Relaxed surfaces of Ba2Pt (Pnma)

Miller indices refer to the conventional cell with roughly a = 15.8 Å, b = 4.7 Å, c = 7.8 Å. A slab's termination, or an adsorbate's site, needn't be the most stable one. Unless it was free, the lattice is the bulk crystal's, which may come from another functional.

A (102) slab (24 Ba and 12 Pt atoms), relaxed in r2SCAN with the first 16 atoms held:
36
Lattice="4.6185 0 0 0 31.7073 0 0 0 29.0435" pbc="T T F"
Ba 3.464 2.635 12.365
Ba 3.464 15.701 12.51
Pt 1.155 25.001 12.631
Ba 1.155 30.513 12.765
Pt 3.464 5.57 13.507
Ba 3.464 26.771 13.814
Ba 1.155 12.12 13.925
Pt 1.155 1.613 14.232
Ba 3.464 8.378 14.974
Pt 3.464 13.889 15.109
Ba 1.155 23.19 15.229
Ba 1.155 4.548 15.375
Ba 3.464 19.387 16.029
Ba 3.464 0.745 16.175
Pt 1.155 10.046 16.295
Ba 1.155 15.557 16.43
Ba 1.155 21.511 8.023
Ba 3.464 17.595 8.808
Pt 3.464 20.574 9.797
Ba 1.155 27.114 10.299
Pt 1.155 16.715 10.675
Ba 3.464 23.343 11.361
Pt 3.464 28.777 11.536
Ba 1.155 6.521 11.721
Ba 1.155 19.548 11.733
Pt 3.464 22.327 17.205
Ba 3.464 11.744 17.443
Ba 1.155 28.925 17.566
Pt 1.155 18.339 17.941
Ba 3.464 25.171 18.584
Pt 3.464 30.707 18.825
Ba 1.155 21.277 19.027
Ba 3.464 17.378 19.711
Pt 1.155 26.876 19.799
Ba 1.155 0.631 19.992
Ba 3.464 28.504 21.064
